Relaxed structures: HfNi4Al3

In HfNi4Al3, one Al atom in 12 (8-fold site) was replaced by Ga, Cd or Pb. All runs used one cell of 32 atoms, in which the atoms and the lattice relaxed.

HfNi4Al3 (R-3m), relaxed in SOGGA (VASP):
{"group": "R-3m", "cell": {"a": 4.143, "c": 20.451}, "sites": [["Al", "3b", 0, 0, 0.5], ["Al", "6c", 0, 0, 0.2478], ["Hf", "3a", 0, 0, 0], ["Ni", "6c", 0, 0, 0.1269], ["Ni", "6c", 0, 0, 0.3794]]}

HfNi4Al3 (R-3m), relaxed in r2SCAN+rVV10+SOC (our DFT code):
{"group": "R-3m", "cell": {"a": 4.142, "c": 20.556}, "sites": [["Al", "3b", 0, 0, 0.5], ["Al", "6c", 0, 0, 0.2473], ["Hf", "3a", 0, 0, 0], ["Ni", "6c", 0, 0, 0.1268], ["Ni", "6c", 0, 0, 0.3804]]}

Ga substituting for Al (8-fold site) in HfNi4Al3 (R-3m), 1 in 12, relaxed in r2SCAN (our DFT code):
{"group": "R-3m", "cell": {"a": 8.301, "c": 20.672}, "sites": [["Al", "6c", 0, 0, 0.2527], ["Al", "9e", 0, 0.5, 0], ["Al", "18h", 0.0012, 0.5006, 0.2523], ["Ga", "3a", 0, 0, 0], ["Hf", "3b", 0, 0, 0.5], ["Hf", "9d", 0, 0.5, 0.5], ["Ni", "6c", 0, 0, 0.1182], ["Ni", "6c", 0, 0, 0.3732], ["Ni", "18h", 0, 0.5, 0.8814], ["Ni", "18h", 0.0004, 0.5002, 0.3732]]}

Ga substituting for Al (8-fold site) in HfNi4Al3 (R-3m), 1 in 12, relaxed in PBEsol (our DFT code):
{"group": "R-3m", "cell": {"a": 8.299, "c": 20.553}, "sites": [["Al", "6c", 0, 0, 0.2521], ["Al", "9e", 0, 0.5, 0], ["Al", "18h", 0.0012, 0.5006, 0.2518], ["Ga", "3a", 0, 0, 0], ["Hf", "3b", 0, 0, 0.5], ["Hf", "9d", 0, 0.5, 0.5], ["Ni", "6c", 0, 0, 0.1191], ["Ni", "6c", 0, 0, 0.373], ["Ni", "18h", 0.0001, 0.5, 0.8805], ["Ni", "18h", 0.0002, 0.5001, 0.3731]]}

Ga substituting for Al (8-fold site) in HfNi4Al3 (R-3m), 1 in 12, relaxed in SOGGA (VASP):
{"group": "R-3m", "cell": {"a": 8.288, "c": 20.45}, "sites": [["Al", "6c", 0, 0, 0.2521], ["Al", "9e", 0, 0.5, 0], ["Al", "18h", 0.0011, 0.5005, 0.2519], ["Ga", "3a", 0, 0, 0], ["Hf", "3b", 0, 0, 0.5], ["Hf", "9d", 0, 0.5, 0.5], ["Ni", "6c", 0, 0, 0.1202], ["Ni", "6c", 0, 0, 0.3731], ["Ni", "18h", 0.0001, 0.5, 0.8794], ["Ni", "18h", 0.0001, 0.5001, 0.6269]]}

Ga substituting for Al (8-fold site) in HfNi4Al3 (R-3m), 1 in 12, relaxed in r2SCAN+rVV10+SOC (our DFT code):
{"group": "R-3m", "cell": {"a": 8.286, "c": 20.563}, "sites": [["Al", "6c", 0, 0, 0.2527], ["Al", "9e", 0, 0.5, 0], ["Al", "18h", 0.0012, 0.5006, 0.2523], ["Ga", "3a", 0, 0, 0], ["Hf", "3b", 0, 0, 0.5], ["Hf", "9d", 0, 0.5, 0.5], ["Ni", "6c", 0, 0, 0.1191], ["Ni", "6c", 0, 0, 0.3732], ["Ni", "18h", 0.0001, 0.5, 0.8805], ["Ni", "18h", 0.0002, 0.5001, 0.3732]]}

Cd substituting for Al (8-fold site) in HfNi4Al3 (R-3m), 1 in 12, relaxed in r2SCAN (our DFT code):
{"group": "R-3m", "cell": {"a": 8.38, "c": 20.544}, "sites": [["Al", "6c", 0, 0, 0.2524], ["Al", "9e", 0, 0.5, 0], ["Al", "18h", 0.0002, 0.5001, 0.7476], ["Cd", "3a", 0, 0, 0], ["Hf", "3b", 0, 0, 0.5], ["Hf", "9d", 0, 0.5, 0.5], ["Ni", "6c", 0, 0, 0.1283], ["Ni", "6c", 0, 0, 0.3736], ["Ni", "18h", 0.0005, 0.5003, 0.1208], ["Ni", "18h", 0.015, 0.5075, 0.3737]]}

Cd substituting for Al (8-fold site) in HfNi4Al3 (R-3m), 1 in 12, relaxed in PBEsol (our DFT code):
{"group": "R-3m", "cell": {"a": 8.368, "c": 20.462}, "sites": [["Al", "6c", 0, 0, 0.248], ["Al", "9d", 0, 0.5, 0.5], ["Al", "18h", 0.0008, 0.5004, 0.248], ["Cd", "3b", 0, 0, 0.5], ["Hf", "3a", 0, 0, 0], ["Hf", "9e", 0, 0.5, 0], ["Ni", "6c", 0, 0, 0.1266], ["Ni", "6c", 0, 0, 0.3717], ["Ni", "18h", 0.0007, 0.5003, 0.6212], ["Ni", "18h", 0.0148, 0.5074, 0.8736]]}

Cd substituting for Al (8-fold site) in HfNi4Al3 (R-3m), 1 in 12, relaxed in SOGGA (VASP):
{"group": "R-3m", "cell": {"a": 8.35, "c": 20.396}, "sites": [["Al", "6c", 0, 0, 0.248], ["Al", "9d", 0, 0.5, 0.5], ["Al", "18h", 0.0008, 0.5004, 0.2479], ["Cd", "3b", 0, 0, 0.5], ["Hf", "3a", 0, 0, 0], ["Hf", "9e", 0, 0.5, 0], ["Ni", "6c", 0, 0, 0.1265], ["Ni", "6c", 0, 0, 0.3716], ["Ni", "18h", 0.0006, 0.5003, 0.6218], ["Ni", "18h", 0.0144, 0.5072, 0.8738]]}

Cd substituting for Al (8-fold site) in HfNi4Al3 (R-3m), 1 in 12, relaxed in r2SCAN+rVV10+SOC (our DFT code):
{"group": "R-3m", "cell": {"a": 8.356, "c": 20.471}, "sites": [["Al", "6c", 0, 0, 0.2525], ["Al", "9e", 0, 0.5, 0], ["Al", "18h", 0.0003, 0.5002, 0.7475], ["Cd", "3a", 0, 0, 0], ["Hf", "3b", 0, 0, 0.5], ["Hf", "9d", 0, 0.5, 0.5], ["Ni", "6c", 0, 0, 0.1284], ["Ni", "6c", 0, 0, 0.3736], ["Ni", "18h", 0.0005, 0.5003, 0.1213], ["Ni", "18h", 0.0146, 0.5073, 0.3738]]}

Pb substituting for Al (8-fold site) in HfNi4Al3 (R-3m), 1 in 12, relaxed in r2SCAN (our DFT code):
{"group": "R-3m", "cell": {"a": 8.393, "c": 20.734}, "sites": [["Al", "6c", 0, 0, 0.2527], ["Al", "9e", 0, 0.5, 0], ["Al", "18h", 0.0055, 0.5027, 0.2502], ["Hf", "3b", 0, 0, 0.5], ["Hf", "9d", 0, 0.5, 0.5], ["Ni", "6c", 0, 0, 0.1294], ["Ni", "6c", 0, 0, 0.3738], ["Ni", "18h", 0.0006, 0.5003, 0.8808], ["Ni", "18h", 0.0142, 0.5071, 0.3734], ["Pb", "3a", 0, 0, 0]]}

Pb substituting for Al (8-fold site) in HfNi4Al3 (R-3m), 1 in 12, relaxed in PBEsol (our DFT code):
{"group": "R-3m", "cell": {"a": 8.383, "c": 20.65}, "sites": [["Al", "6c", 0, 0, 0.2523], ["Al", "9e", 0, 0.5, 0], ["Al", "18h", 0.0052, 0.5026, 0.2498], ["Hf", "3b", 0, 0, 0.5], ["Hf", "9d", 0, 0.5, 0.5], ["Ni", "6c", 0, 0, 0.1295], ["Ni", "6c", 0, 0, 0.3736], ["Ni", "18h", 0.0005, 0.5002, 0.8803], ["Ni", "18h", 0.0144, 0.5072, 0.3734], ["Pb", "3a", 0, 0, 0]]}

Pb substituting for Al (8-fold site) in HfNi4Al3 (R-3m), 1 in 12, relaxed in SOGGA (VASP):
{"group": "R-3m", "cell": {"a": 8.365, "c": 20.566}, "sites": [["Al", "6c", 0, 0, 0.2478], ["Al", "9d", 0, 0.5, 0.5], ["Al", "18h", 0.0052, 0.5026, 0.75], ["Hf", "3a", 0, 0, 0], ["Hf", "9e", 0, 0.5, 0], ["Ni", "6c", 0, 0, 0.1265], ["Ni", "6c", 0, 0, 0.3708], ["Ni", "18h", 0.0006, 0.5003, 0.3794], ["Ni", "18h", 0.0135, 0.5068, 0.8736], ["Pb", "3b", 0, 0, 0.5]]}

Pb substituting for Al (8-fold site) in HfNi4Al3 (R-3m), 1 in 12, relaxed in r2SCAN+rVV10+SOC (our DFT code):
{"group": "R-3m", "cell": {"a": 8.371, "c": 20.641}, "sites": [["Al", "6c", 0, 0, 0.2527], ["Al", "9e", 0, 0.5, 0], ["Al", "18h", 0.0055, 0.5028, 0.2503], ["Hf", "3b", 0, 0, 0.5], ["Hf", "9d", 0, 0.5, 0.5], ["Ni", "6c", 0, 0, 0.1291], ["Ni", "6c", 0, 0, 0.3737], ["Ni", "18h", 0.0006, 0.5003, 0.8801], ["Ni", "18h", 0.0136, 0.5068, 0.3735], ["Pb", "3a", 0, 0, 0]]}
